Relaxed point defects in TlLu3V4O16 (P-4m2)

Each is one defect in a periodic cell, named by the atoms that it adds and removes. Nearby atoms may have rearranged, and its site needn't be the most stable one. Unless it was free, the lattice is the bulk crystal's, which may come from another functional.

O in place of one Tl atom (Lu12O65Tl3V16, charge -3), loosely relaxed in r2SCAN:
96
Lattice="7.013 7.013 -6.258 7.013 -7.013 -6.258 -7.013 7.013 -6.258" pbc="T T T"
O 7.003 5.606 -16.567
Lu 3.507 3.516 -15.636
V 6.998 7.013 -15.649
Lu 3.507 10.512 -15.637
O 8.344 3.474 -15.15
O 5.69 3.48 -15.142
O 5.644 7.012 -14.545
V 7.019 3.492 -14.075
Lu 3.513 7.015 -14.096
O 3.517 2.206 -13.617
O 10.489 2.199 -13.616
O 3.512 4.827 -13.594
O 3.508 9.204 -13.595
O 7.017 4.794 -12.96
O 7.021 2.198 -12.933
Tl 6.981 -0.002 -12.488
V 3.512 3.508 -12.503
Tl 7.004 7.007 -12.515
O 2.272 0.004 -12.083
O 9.124 -0.001 -12.062
O 2.181 7.014 -12.101
O 4.84 0.001 -12.039
O 11.685 -0.002 -12.049
O 4.784 7.021 -12.04
O 2.209 3.522 -11.397
O 4.828 3.5 -11.404
O 9.212 3.519 -11.407
O 2.207 10.516 -11.403
Lu 0.01 3.46 -10.964
Lu 0.007 10.57 -10.971
V 3.487 0.003 -10.947
V 10.46 -0.001 -10.939
Lu 7.019 3.517 -10.914
V 3.459 7.018 -10.943
O 6.994 5.647 -10.477
O 6.994 -1.362 -10.412
O 6.996 1.361 -10.413
O -0.021 5.647 -10.4
O -0.02 8.38 -10.405
O -0.01 1.408 -10.305
O 3.393 5.685 -9.882
O 3.392 8.351 -9.883
O 3.462 -1.329 -9.841
O 10.506 -1.33 -9.832
O 3.461 1.334 -9.841
O 10.508 1.33 -9.833
Lu 3.523 -3.496 -9.375
V 6.994 0.001 -9.376
Lu 3.521 3.502 -9.375
V -0.021 7.014 -9.379
O 5.686 -3.517 -8.893
O 8.352 -3.481 -8.92
O -1.323 3.527 -8.877
O 1.329 3.532 -8.885
O 5.685 3.513 -8.901
O 8.35 3.492 -8.925
O 5.365 6.948 -8.659
O 8.358 0.002 -8.353
O 1.336 -0.001 -8.287
O 5.631 0.003 -8.349
O -1.341 7.014 -8.285
O 1.329 7.014 -8.336
V 7.031 -3.448 -7.796
Lu 3.464 0.001 -7.828
V 0.005 3.51 -7.808
V 7.028 3.456 -7.803
Lu -3.471 7.015 -7.762
Lu 3.422 7.011 -7.752
O 6.519 7.054 -7.732
O -3.492 4.812 -7.359
O 3.461 4.811 -7.355
O 3.522 -2.193 -7.345
O 3.521 2.193 -7.346
O 7.085 -4.675 -6.692
O 7.009 -2.129 -6.661
O 7.014 2.14 -6.664
O 0.004 2.21 -6.687
O 7.066 4.69 -6.706
O 0.007 4.809 -6.672
V 3.514 -3.51 -6.249
Tl 6.986 0.005 -6.242
V -3.5 3.51 -6.246
V 3.507 3.507 -6.248
O 4.787 0.003 -5.854
O 2.206 0.001 -5.774
O 4.826 -3.539 -5.154
O 4.823 3.538 -5.156
O -2.185 3.513 -5.143
O 2.196 3.488 -5.144
V 3.533 0.001 -4.664
Lu 0.004 3.497 -4.648
O -0.019 1.37 -4.185
O 3.714 -1.357 -3.648
O 3.706 1.356 -3.642
V 0.133 -0.004 -3.148
O 1.728 -0.016 -2.601

O in place of one Tl atom (Lu12O65Tl3V16, charge -2, atomic moments summing to 0.9 μB), loosely relaxed in r2SCAN:
96
Lattice="7.013 7.013 -6.258 7.013 -7.013 -6.258 -7.013 7.013 -6.258" pbc="T T T"
O 6.998 5.609 -16.613
V 6.988 7.011 -15.69
Lu 3.51 3.512 -15.641
Lu 3.509 10.515 -15.641
O 8.339 3.482 -15.152
O 5.692 3.499 -15.143
O 5.631 7.012 -14.59
V 7.017 3.509 -14.073
Lu 3.506 7.015 -14.089
O 3.503 2.207 -13.628
O 10.489 2.196 -13.613
O 3.513 4.83 -13.592
O 3.51 9.2 -13.594
O 7.018 2.208 -12.947
O 7.019 4.804 -12.93
Tl 7.016 7.007 -12.594
Tl 6.955 -0.002 -12.491
V 3.507 3.508 -12.509
O 2.282 0.003 -12.1
O 4.843 0 -12.052
O 9.074 0.001 -12.088
O 11.62 -0.002 -12.041
O 2.213 7.017 -12.036
O 4.829 7.017 -12.049
O 2.204 3.532 -11.398
O 4.826 3.495 -11.414
O 9.209 3.532 -11.412
O 2.204 10.498 -11.4
V 3.488 0.001 -10.958
Lu 0.004 3.459 -10.974
Lu 0.004 10.565 -10.978
V 10.396 0 -10.932
Lu 7.016 3.508 -10.923
V 3.526 7.015 -10.926
O 7 -1.356 -10.416
O -0.016 1.398 -10.358
O 6.999 1.366 -10.41
O -0.038 5.638 -10.413
O 6.966 5.673 -10.412
O -0.038 8.381 -10.421
O 3.456 -1.328 -9.851
O 3.456 1.33 -9.851
O 10.463 -1.327 -9.83
O 10.464 1.327 -9.83
O 3.528 5.698 -9.835
O 3.534 8.328 -9.829
Lu 3.515 -3.49 -9.38
V 6.992 0.004 -9.374
Lu 3.514 3.492 -9.38
V -0.036 7.011 -9.403
O 5.688 -3.49 -8.918
O 8.347 -3.468 -8.937
O -1.321 3.5 -8.878
O 1.324 3.517 -8.889
O 5.688 3.511 -8.921
O 8.346 3.487 -8.942
O 5.619 0.003 -8.37
O 5.514 6.946 -8.363
O 1.324 7.013 -8.38
O 1.327 0 -8.319
O 8.343 0.003 -8.32
O -1.335 7.013 -8.284
V 7.026 -3.423 -7.822
Lu 3.46 0.001 -7.843
V 7.025 3.438 -7.825
V 0.004 3.489 -7.808
Lu -3.446 7.016 -7.768
Lu 3.35 7.014 -7.732
O 6.564 7.039 -7.495
O 3.521 -2.194 -7.354
O 3.523 2.196 -7.356
O -3.505 4.81 -7.369
O 3.462 4.817 -7.354
O 7.055 -4.694 -6.756
O 7.053 4.707 -6.758
O 7.013 -2.128 -6.667
O 7.013 2.139 -6.672
O 0.006 2.199 -6.655
O 0.005 4.797 -6.689
V 3.51 -3.505 -6.252
V -3.504 3.509 -6.251
V 3.507 3.505 -6.252
Tl 7.001 0.005 -6.246
O 4.787 0.003 -5.866
O 2.189 0.002 -5.777
O 4.823 -3.543 -5.156
O -2.187 3.516 -5.154
O 2.195 3.476 -5.15
O 4.822 3.545 -5.16
V 3.535 0 -4.679
Lu 0.003 3.516 -4.659
O -0.051 1.361 -4.103
O 3.713 -1.352 -3.657
O 3.705 1.35 -3.651
V 0.154 -0.001 -3.125
O 1.738 -0.019 -2.611

Lu in place of one O atom (Lu13O63Tl4V16, charge +1), loosely relaxed in r2SCAN:
96
Lattice="7.013 7.013 -6.258 7.013 -7.013 -6.258 -7.013 7.013 -6.258" pbc="T T T"
O 6.932 5.74 -16.566
Lu 3.487 10.465 -15.602
O 5.641 3.578 -15.149
O 8.314 3.58 -15.122
O 5.641 7.144 -14.55
V 6.966 3.586 -14.065
Lu 3.476 6.968 -14.093
O 10.426 2.163 -13.654
O 3.418 4.752 -13.685
O 3.511 9.141 -13.563
O 3.358 1.961 -13.306
O 6.881 2.276 -12.954
O 6.96 4.879 -12.937
Tl 7.054 0.063 -12.562
V 3.826 3.495 -12.613
V 10.429 3.44 -12.508
V 3.525 10.467 -12.488
O 5.001 -0.236 -12.146
O 9.094 -0.087 -12.091
O 11.591 0.059 -12.087
O 4.81 6.893 -12.07
O 2.215 6.961 -12.092
O 2.498 -0.431 -11.933
Lu 1.798 1.571 -11.708
O 9.118 3.459 -11.442
O 2.241 10.522 -11.345
O 4.802 3.651 -11.216
V 3.503 6.96 -10.962
V 3.835 -0.229 -10.889
V 10.37 -0.002 -10.935
Lu 6.99 3.515 -10.893
Lu -0.308 3.781 -10.927
Lu 0.039 10.608 -10.907
O 7.028 1.333 -10.496
O 0.026 5.827 -10.51
O 7.097 5.645 -10.419
O -0.005 8.513 -10.35
O 6.882 -1.387 -10.346
O 0.132 1.53 -10.314
O 3.436 1.329 -10.167
O 10.517 -1.333 -9.867
O 3.507 8.304 -9.911
O 10.405 1.298 -9.819
O 3.422 5.67 -9.832
O 3.744 -1.394 -9.663
V 6.972 0.022 -9.393
V 0.005 7.136 -9.386
Lu 3.502 10.439 -9.352
V -0.006 0.085 -9.312
Lu 3.611 3.54 -9.307
O 1.351 3.607 -9.162
O 8.32 -3.338 -8.973
O 8.353 3.442 -8.929
O -1.301 3.636 -8.889
O 5.703 -3.659 -8.843
O 5.731 3.416 -8.831
O 5.634 7.021 -8.492
O 5.59 0.203 -8.402
O -1.36 7.064 -8.372
O 1.389 -0.025 -8.325
O 8.328 -0.018 -8.343
O 1.356 7.107 -8.345
V 7.031 -3.287 -7.854
V 0.118 3.565 -7.914
Lu -3.464 6.858 -7.874
Lu 3.484 6.995 -7.858
V 7.079 3.384 -7.787
Lu 3.508 -0.045 -7.725
O 3.48 2.181 -7.429
O -3.511 4.721 -7.393
O 3.493 -2.221 -7.268
O 3.551 4.801 -7.347
O 6.712 -1.981 -6.757
O 0.119 2.244 -6.837
O 0.148 4.822 -6.754
O 7.077 4.649 -6.68
O 7.303 -4.388 -6.55
O 7.117 2.138 -6.595
Tl 6.786 6.908 -6.373
Tl -0.008 0.049 -6.25
Tl 7.025 0.074 -6.272
V 3.54 3.465 -6.277
O 2.205 0.02 -5.783
O 4.794 0.052 -5.79
O -2.154 3.503 -5.162
O 2.228 3.477 -5.178
O 4.847 3.462 -5.176
O 4.695 -3.63 -5.087
Lu 0.029 3.526 -4.752
V 3.503 0.013 -4.66
O 0.012 1.374 -4.319
O 3.544 -1.355 -3.623
O 3.528 1.309 -3.54
V 0.037 0.038 -3.206
Lu 3.487 3.528 -3.225
O 1.403 0.1 -2.185

Lu in place of one O atom (Lu13O63Tl4V16, charge +3), loosely relaxed in r2SCAN:
96
Lattice="7.013 7.013 -6.258 7.013 -7.013 -6.258 -7.013 7.013 -6.258" pbc="T T T"
O 6.834 5.635 -16.536
V 6.945 7.011 -15.556
Lu 3.55 10.451 -15.526
O 8.272 3.483 -15.137
O 5.438 3.485 -14.805
O 5.653 7.074 -14.424
V 6.999 3.555 -14.019
Lu 3.465 6.927 -14.046
O 10.498 2.15 -13.688
O 3.547 4.585 -13.573
O 3.558 9.126 -13.551
O 3.39 1.992 -13.134
V 4.473 3.301 -12.983
O 6.939 4.891 -13.004
O 6.458 2.353 -12.827
O 0.549 2.785 -12.692
V 10.369 3.428 -12.561
Tl 7.051 0.049 -12.524
O 5.006 -0.274 -12.183
O 9.087 -0.116 -12.077
O 11.574 0.055 -12.062
O 2.16 6.9 -12.112
O 4.762 6.857 -12.018
O 2.477 -0.298 -11.857
O 8.913 3.349 -11.737
Lu 1.8 1.7 -11.354
O 4.645 3.622 -11.316
O 2.31 10.522 -11.328
Lu -0.428 3.869 -10.997
Lu 0.126 10.607 -11.019
V 3.881 -0.208 -10.886
V 10.367 -0.003 -10.905
Lu 6.951 3.534 -10.85
V 3.432 6.923 -10.948
O 7.035 1.338 -10.471
O 7.028 5.682 -10.48
O 6.858 -1.378 -10.394
O 0.039 5.85 -10.445
O -0.116 8.545 -10.385
O -0.073 1.42 -10.312
O 3.585 1.334 -10.077
O 3.432 8.284 -9.927
O 10.545 -1.317 -9.794
O 10.396 1.303 -9.802
O 3.345 5.652 -9.79
O 3.798 -1.406 -9.701
O 1.424 3.391 -9.487
V 6.976 0.009 -9.385
V -0.066 7.196 -9.365
Lu 3.572 10.42 -9.353
Lu 3.676 3.57 -9.247
O 8.329 -3.236 -8.997
O 8.396 3.487 -9.017
O 5.79 3.486 -8.866
O -1.227 3.635 -8.896
O 5.761 -3.759 -8.731
O 5.59 7.038 -8.499
O 8.335 -0.067 -8.354
O 1.414 -0.013 -8.447
O 5.619 0.202 -8.359
O -1.45 7.122 -8.394
O 1.26 7.303 -8.269
V 0.259 3.51 -8.049
V 7.086 -3.256 -7.821
V 7.16 3.444 -7.828
Lu -3.552 6.858 -7.845
Lu 3.432 6.993 -7.843
Lu 3.509 -0.055 -7.738
O 3.536 2.189 -7.415
O -3.475 4.721 -7.351
O 3.449 -2.243 -7.338
O 3.606 4.797 -7.339
O 0.34 4.801 -6.953
O 0.205 2.259 -6.909
O 6.607 -1.949 -6.789
O 7.189 2.184 -6.654
O 7.198 4.711 -6.732
Tl 6.806 7.025 -6.377
Tl 6.976 0.115 -6.257
V 3.615 3.466 -6.268
Tl -0.045 0.099 -6.229
V -3.422 3.436 -6.208
O 2.167 0.009 -5.818
O 4.753 0.036 -5.752
O 2.267 3.494 -5.218
O -2.09 3.477 -5.137
O 4.89 3.476 -5.12
O 4.56 -3.578 -5.045
Lu 0.087 3.548 -4.814
V 3.438 0.009 -4.645
O 0 1.417 -4.328
O 3.471 -1.356 -3.601
O 3.446 1.315 -3.524
Lu 3.427 3.548 -3.297
V -0.022 0.061 -3.223
O 1.344 0.092 -2.208

Lu in place of one O atom (Lu13O63Tl4V16, charge +5), loosely relaxed in r2SCAN:
96
Lattice="7.013 7.013 -6.258 7.013 -7.013 -6.258 -7.013 7.013 -6.258" pbc="T T T"
O 7.374 5.641 -16.779
V 7.02 6.96 -15.684
O 5.7 3.544 -15.166
O 8.313 3.463 -15.16
O 5.579 6.786 -14.864
V 7.01 3.51 -14.051
Lu 3.477 6.964 -14.129
O 3.443 2.224 -13.666
O 3.578 9.168 -13.704
O 10.614 2.162 -13.615
O 3.537 4.827 -13.599
O 6.968 2.177 -12.973
O 7.03 4.795 -12.877
Tl 13.513 0.446 -12.545
V 3.492 3.508 -12.509
V 10.516 3.498 -12.537
Tl 0.079 7.083 -12.473
V 3.6 10.384 -12.536
Tl 7.041 6.964 -12.421
O 11.622 -0.281 -12.107
O 4.477 0.058 -12.14
O 9.063 0.108 -12.069
O 2.29 7.043 -12.103
O 4.904 7.037 -12.136
O 2.19 10.559 -11.487
O 4.801 3.462 -11.402
O 9.205 3.465 -11.426
O 2.185 3.563 -11.399
V 3.601 7.021 -10.991
V 10.34 -0.032 -10.95
Lu 0.007 3.544 -10.9
Lu 6.991 3.503 -10.928
Lu -0.135 10.451 -10.895
O 7.06 -1.37 -10.501
O -0.011 1.313 -10.51
O 6.645 1.263 -10.53
O 0.081 5.653 -10.457
O 0.005 8.338 -10.472
V 4.346 0.065 -10.433
O 3.305 -1.287 -10.158
O 7.258 5.666 -10.223
O 3.378 1.307 -9.915
O 10.504 1.297 -9.914
O 3.602 5.715 -9.893
O 3.564 8.335 -9.899
O 10.218 -1.306 -9.835
V 6.975 -0.041 -9.471
Lu 10.508 3.486 -9.462
Lu 10.512 -3.468 -9.389
Lu 3.467 3.555 -9.391
V 0.089 6.989 -9.427
Lu 3.5 10.478 -9.35
O 5.703 -3.436 -8.954
O 8.331 -3.342 -8.911
O 1.273 3.414 -8.886
O 8.317 3.36 -8.883
O -1.345 3.475 -8.876
O 5.689 3.56 -8.905
O 5.322 -0.189 -8.813
O 1.439 7.02 -8.422
O 5.736 7.03 -8.366
O 8.221 0.131 -8.33
O -1.223 6.93 -8.289
O 1.231 0.064 -8.239
Lu -3.314 7.176 -8.015
V 7.005 -3.32 -7.858
Lu 3.513 6.971 -7.899
V -0.028 3.426 -7.781
V 6.993 3.486 -7.813
Lu 3.343 0.003 -7.682
O 3.449 -2.217 -7.427
O 3.568 2.182 -7.381
O 3.371 4.799 -7.402
O -3.553 4.851 -7.194
O 6.937 -2.009 -6.768
O 7.086 -4.587 -6.675
O 6.861 2.184 -6.693
O -0.021 4.755 -6.683
O 7.132 4.802 -6.668
O -0.04 2.129 -6.617
Tl -0.025 6.963 -6.396
V 3.484 3.505 -6.28
O 4.824 -0.063 -5.903
O 2.211 0.002 -5.753
Lu -5.067 5.668 -5.777
O 4.812 -3.473 -5.167
O 2.194 3.419 -5.163
O 4.779 3.637 -5.154
O -2.16 3.384 -5.147
V 3.58 -0.014 -4.72
Lu 0.054 3.42 -4.66
O 0.365 1.303 -3.858
O 3.649 1.335 -3.664
O 3.519 -1.279 -3.558
V 0.266 -0.056 -2.874
O 1.465 -0.1 -1.421

Lu in place of one O atom (Lu13O63Tl4V16, charge +2, atomic moments summing to 0.9 μB), loosely relaxed in r2SCAN:
96
Lattice="7.013 7.013 -6.258 7.013 -7.013 -6.258 -7.013 7.013 -6.258" pbc="T T T"
O 6.902 5.709 -16.547
Lu 3.501 10.441 -15.55
O 8.281 3.519 -15.128
O 5.513 3.51 -14.933
O 5.642 7.192 -14.565
Lu 3.478 6.911 -14.082
V 6.984 3.586 -14.03
O 10.421 2.138 -13.673
O 3.558 4.651 -13.664
O 3.497 9.122 -13.559
O 3.417 1.989 -13.333
V 4.525 3.409 -12.979
O 6.834 4.896 -12.953
O 6.509 2.34 -12.868
O 0.459 2.801 -12.728
Tl 7.067 0.09 -12.538
V 10.368 3.417 -12.534
Tl 0.011 7.118 -12.513
V 3.541 10.446 -12.476
O 5.022 -0.231 -12.122
O 9.102 -0.135 -12.096
O 11.603 0.049 -12.073
O 2.214 6.868 -12.09
O 4.814 6.886 -12.08
O 2.512 -0.345 -11.94
Lu 1.946 1.713 -11.708
O 8.957 3.418 -11.617
O 2.251 10.527 -11.339
O 4.617 3.497 -11.246
V 3.508 6.912 -10.964
Lu 0.063 10.62 -10.961
V 3.848 -0.228 -10.872
V 10.376 -0.021 -10.926
Lu -0.396 3.786 -10.92
Lu 6.918 3.524 -10.83
O 7.097 1.34 -10.488
O 0.034 5.823 -10.499
O 7.032 5.665 -10.446
O -0.046 8.526 -10.368
O 6.847 -1.378 -10.334
O 0.187 1.508 -10.342
O 3.442 1.306 -10.096
O 3.475 8.269 -9.936
O 10.525 -1.345 -9.839
O 10.363 1.286 -9.826
O 3.458 5.639 -9.807
O 3.743 -1.422 -9.683
V 6.973 0.031 -9.38
V -0.007 7.149 -9.388
Lu 3.521 10.407 -9.358
V -0.003 0.086 -9.325
O 1.373 3.594 -9.261
Lu 3.625 3.528 -9.234
O 8.293 -3.238 -8.978
O 8.359 3.51 -8.955
O -1.286 3.605 -8.869
O 5.707 -3.745 -8.776
O 5.749 3.449 -8.842
O 5.633 7.062 -8.483
O 5.576 0.26 -8.431
O -1.367 7.077 -8.379
O 1.373 -0.055 -8.309
O 8.314 -0.048 -8.307
O 1.332 7.19 -8.319
V 0.17 3.568 -7.95
Lu -3.473 6.875 -7.875
Lu 3.485 6.974 -7.853
V 7.017 -3.227 -7.846
V 7.105 3.445 -7.791
Lu 3.505 -0.063 -7.732
O 3.495 2.172 -7.385
O -3.483 4.715 -7.358
O 3.467 -2.254 -7.305
O 3.585 4.784 -7.317
O 0.179 2.268 -6.854
O 6.556 -1.921 -6.82
O 0.184 4.831 -6.805
O 7.079 4.713 -6.69
O 7.152 2.182 -6.621
Tl 6.819 7.023 -6.363
Tl -0.005 0.098 -6.252
V 3.567 3.456 -6.238
O 2.197 -0.033 -5.79
O 4.787 0.042 -5.793
O 2.226 3.486 -5.18
O 4.6 -3.646 -5.061
O -2.144 3.461 -5.137
O 4.855 3.454 -5.11
Lu 0.033 3.552 -4.775
V 3.495 -0.02 -4.663
O 0.029 1.398 -4.324
O 3.55 -1.382 -3.614
O 3.499 1.291 -3.561
V 0.021 0.053 -3.214
Lu 3.404 3.504 -3.23
O 1.396 0.083 -2.211

Lu in place of one O atom (Lu13O63Tl4V16, charge +4, atomic moments summing to 0.9 μB), loosely relaxed in r2SCAN:
96
Lattice="7.013 7.013 -6.258 7.013 -7.013 -6.258 -7.013 7.013 -6.258" pbc="T T T"
O 6.857 5.617 -16.58
Lu 3.546 10.474 -15.471
O 8.289 3.479 -15.11
O 5.535 3.439 -14.843
O 5.718 7.153 -14.495
Lu 3.51 6.952 -14.067
V 7.041 3.544 -13.963
O 10.57 2.18 -13.712
O 3.681 4.648 -13.612
O 3.535 9.145 -13.541
O 3.39 2.079 -13.244
V 4.528 3.328 -12.986
O 6.814 4.903 -12.986
O 6.375 2.354 -12.786
O 0.388 2.527 -12.78
V 10.31 3.45 -12.605
Tl 7.036 0.038 -12.497
O 4.95 -0.239 -12.157
O 9.117 -0.031 -12.061
O 11.641 0.134 -12.073
O 2.154 6.876 -12.124
O 8.76 3.323 -11.965
O 4.763 6.89 -12.032
O 2.361 -0.097 -11.888
Lu 1.97 1.96 -11.38
O 4.521 3.576 -11.29
O 2.306 10.531 -11.31
Lu -0.517 3.747 -11.017
V 3.426 6.93 -10.959
Lu 0.128 10.537 -10.969
V 3.789 -0.186 -10.905
V 10.412 0.033 -10.91
Lu 6.918 3.529 -10.83
O 6.923 -1.363 -10.462
O 0.053 1.374 -10.507
O 6.977 1.349 -10.421
O -0.016 5.72 -10.365
O 7.017 5.68 -10.413
O -0.09 8.43 -10.446
O 3.618 1.319 -10.022
O 3.413 8.292 -9.943
O 10.589 -1.302 -9.836
O 10.433 1.323 -9.795
O 3.353 5.679 -9.773
O 3.741 -1.399 -9.748
O 1.451 3.369 -9.506
V -0.007 0.007 -9.376
V 7.003 -0.015 -9.382
V -0.086 7.117 -9.357
Lu 3.583 10.432 -9.372
Lu 3.69 3.623 -9.168
O 8.389 3.477 -9.043
O 8.381 -3.279 -8.939
O -1.222 3.512 -8.899
O 5.783 -3.655 -8.84
O 5.799 3.509 -8.824
O 1.438 -0.017 -8.495
O 8.392 -0.073 -8.412
O -1.474 7.129 -8.39
O 5.571 7.063 -8.438
O 5.676 0.077 -8.28
O 1.225 7.294 -8.241
V 0.277 3.496 -8.056
V 7.095 -3.341 -7.828
Lu 3.524 -0.03 -7.75
V 7.184 3.45 -7.812
Lu -3.578 6.896 -7.849
Lu 3.405 7.027 -7.84
O 3.449 -2.223 -7.368
O 3.53 2.212 -7.38
O -3.493 4.755 -7.32
O 3.623 4.837 -7.284
O 0.328 4.816 -7.009
O 0.267 2.276 -6.875
O 6.77 -2.057 -6.711
O 7.205 2.172 -6.677
O 7.237 4.711 -6.682
Tl 6.783 6.91 -6.35
Tl -0.058 0.115 -6.235
Tl 6.964 0.071 -6.237
V -3.431 3.452 -6.196
V 3.615 3.487 -6.228
O 2.142 -0.005 -5.845
O 4.734 -0.01 -5.737
O -2.082 3.477 -5.155
O 2.274 3.529 -5.176
O 4.905 3.456 -5.101
O 4.438 -3.522 -5.025
Lu 0.087 3.536 -4.778
V 3.402 -0.005 -4.653
O 0.005 1.396 -4.286
O 3.394 -1.344 -3.573
O 3.398 1.309 -3.542
Lu 3.476 3.549 -3.269
V -0.039 0.061 -3.169
O 1.276 0.102 -2.061

Lu in place of one V atom (Lu13O64Tl4V15, charge -2), loosely relaxed in r2SCAN:
96
Lattice="7.013 7.013 -6.258 7.013 -7.013 -6.258 -7.013 7.013 -6.258" pbc="T T T"
Tl 7.012 7.007 -18.763
O 7.013 5.626 -16.669
V 7.012 7.01 -15.662
O 5.698 3.506 -15.18
O 8.324 3.504 -15.181
O 5.654 7.049 -14.629
V 7.012 3.505 -14.091
Lu 3.513 7.021 -14.094
O 3.574 2.184 -13.684
O 10.447 2.184 -13.686
O 3.573 4.829 -13.685
O 3.543 9.206 -13.61
O 7.011 2.191 -12.98
O 7.014 4.819 -12.98
V 3.571 3.507 -12.587
V 10.45 3.506 -12.589
Tl 7.013 0.012 -12.488
Tl -0.001 7.018 -12.506
Tl 7.012 6.997 -12.487
O 2.181 0.005 -12.075
O 4.767 0.047 -12.087
O 9.258 0.047 -12.085
O 11.844 0.005 -12.077
O 2.18 7.012 -12.077
O 4.766 6.962 -12.086
O 2.206 3.507 -11.615
O 4.841 3.507 -11.418
O 9.183 3.505 -11.415
O 2.183 10.519 -11.424
V 3.489 0.01 -10.96
V 10.538 0.009 -10.959
V 3.487 7.004 -10.96
Lu -0.001 3.507 -10.947
Lu 7.011 3.506 -10.929
Lu -0.003 10.519 -10.947
O -0.002 1.311 -10.495
O 7.011 1.324 -10.496
O 0.007 5.702 -10.497
O 7.013 5.689 -10.497
O -0.004 8.399 -10.41
O 7.013 -1.391 -10.136
O 3.522 -1.317 -9.881
O 10.504 -1.317 -9.88
O 3.515 1.316 -9.864
O 10.51 1.316 -9.864
O 3.511 5.698 -9.864
O 3.524 8.331 -9.881
Lu 3.467 3.507 -9.445
V 0 7.015 -9.404
Lu 3.502 10.52 -9.409
V 7.012 0.055 -9.314
V 7.013 6.957 -9.313
O -1.415 3.51 -9.228
O 1.407 3.503 -9.222
O 5.668 -3.509 -8.869
O 8.355 -3.507 -8.868
O 5.701 3.506 -8.892
O 8.319 3.505 -8.891
O 1.357 0.036 -8.371
O -1.36 6.972 -8.374
O 1.357 6.983 -8.369
O 5.64 0.119 -8.287
O 8.384 0.12 -8.287
O 5.639 6.893 -8.288
V 7.011 -3.508 -7.809
Lu 3.498 0.008 -7.836
Lu -0.008 3.502 -7.785
V 7.009 3.506 -7.802
Lu -3.499 7.005 -7.837
Lu 3.497 7.005 -7.836
O 3.432 -2.184 -7.428
O 3.469 2.193 -7.35
O -3.474 4.821 -7.352
O 3.468 4.821 -7.351
O 7.014 -4.831 -6.721
O 7.011 -2.184 -6.723
O 7.01 2.204 -6.673
O 7.01 4.807 -6.673
O -0.005 2.042 -6.336
V -3.503 3.507 -6.257
V 3.497 3.507 -6.256
O 0 4.968 -6.339
O 2.245 -0.045 -5.828
O 4.832 -0.007 -5.818
O 4.805 -3.507 -5.364
O 4.825 3.507 -5.165
O -2.215 3.508 -5.127
O 2.211 3.505 -5.125
V 3.524 -0.009 -4.702
Lu -0.002 3.506 -4.598
O 0.003 1.39 -3.874
O 3.494 -1.316 -3.608
O 3.49 1.317 -3.621
Lu 3.538 -3.507 -3.188
Lu 3.507 3.506 -3.151
O 1.371 -0.124 -2.026

Lu in place of one V atom (Lu13O64Tl4V15, charge -1, atomic moments summing to 0.8 μB), loosely relaxed in r2SCAN:
96
Lattice="7.013 7.013 -6.258 7.013 -7.013 -6.258 -7.013 7.013 -6.258" pbc="T T T"
Tl 7.012 7.002 -18.759
O 7.013 5.64 -16.668
O 5.698 3.506 -15.19
O 8.324 3.504 -15.191
O 5.658 7.056 -14.615
V 7.011 3.505 -14.1
Lu 3.511 7.019 -14.094
O 3.57 2.187 -13.683
O 10.45 2.187 -13.685
O 3.57 4.826 -13.683
O 3.549 9.209 -13.621
O 7.011 2.198 -12.983
O 7.013 4.812 -12.983
V 3.565 3.507 -12.585
V 10.456 3.506 -12.587
Tl 7.012 0.035 -12.479
Tl -0.001 7.022 -12.501
Tl 7.012 6.974 -12.479
O 2.184 0.01 -12.073
O 4.779 0.04 -12.087
O 9.246 0.039 -12.085
O 11.841 0.009 -12.075
O 2.183 7.006 -12.074
O 4.778 6.969 -12.086
O 2.204 3.507 -11.599
O 4.837 3.507 -11.415
O 9.187 3.505 -11.413
O 2.188 10.519 -11.432
V 3.494 0.01 -10.961
V 10.532 0.009 -10.961
Lu -0.003 3.506 -10.992
V 3.492 7.003 -10.961
Lu 7.011 3.506 -10.937
Lu -0.003 10.519 -10.948
O 0 1.343 -10.464
O 7.011 1.328 -10.496
O 0.007 5.668 -10.464
O 7.012 5.684 -10.496
O -0.004 8.385 -10.41
O 7.013 -1.389 -10.15
O 3.523 -1.314 -9.882
O 10.502 -1.315 -9.881
O 3.509 1.321 -9.866
O 10.516 1.319 -9.866
O 3.504 5.693 -9.866
O 3.524 8.328 -9.882
V -0.001 0.005 -9.395
Lu 3.522 3.507 -9.448
Lu 10.502 3.506 -9.449
V -0.001 7.007 -9.395
Lu 3.5 10.52 -9.415
V 7.012 0.056 -9.317
V 7.012 6.956 -9.316
O -1.419 3.509 -9.215
O 1.413 3.503 -9.21
O 5.674 -3.508 -8.874
O 8.348 -3.507 -8.873
O 5.705 3.506 -8.894
O 8.317 3.505 -8.893
O 1.353 0.043 -8.357
O -1.356 6.966 -8.359
O 1.352 6.975 -8.355
O 5.643 0.119 -8.287
O 8.382 0.119 -8.288
O 5.642 6.893 -8.288
V 7.011 -3.507 -7.807
Lu 3.5 0.007 -7.836
Lu -0.007 3.502 -7.757
V 7.01 3.506 -7.798
Lu -3.502 7.007 -7.837
Lu 3.5 7.007 -7.837
O 3.435 -2.187 -7.426
O 3.461 2.196 -7.363
O -3.468 4.818 -7.363
O 3.46 4.818 -7.363
O 7.014 -4.83 -6.717
O 7.012 -2.184 -6.717
O 7.01 2.205 -6.672
O 7.01 4.807 -6.672
O -0.004 2.032 -6.343
V -3.498 3.507 -6.263
V 3.493 3.507 -6.263
O 0 4.976 -6.346
O 2.232 -0.037 -5.828
O 4.828 -0.012 -5.816
O 4.807 -3.508 -5.349
O 4.82 3.507 -5.174
O -2.201 3.508 -5.141
O 2.197 3.506 -5.14
V 3.518 -0.009 -4.703
Lu -0.002 3.505 -4.593
O 0.002 1.387 -3.889
O 3.501 -1.32 -3.61
O 3.489 1.315 -3.623
Lu 3.509 3.506 -3.157
O 1.368 -0.122 -2.027
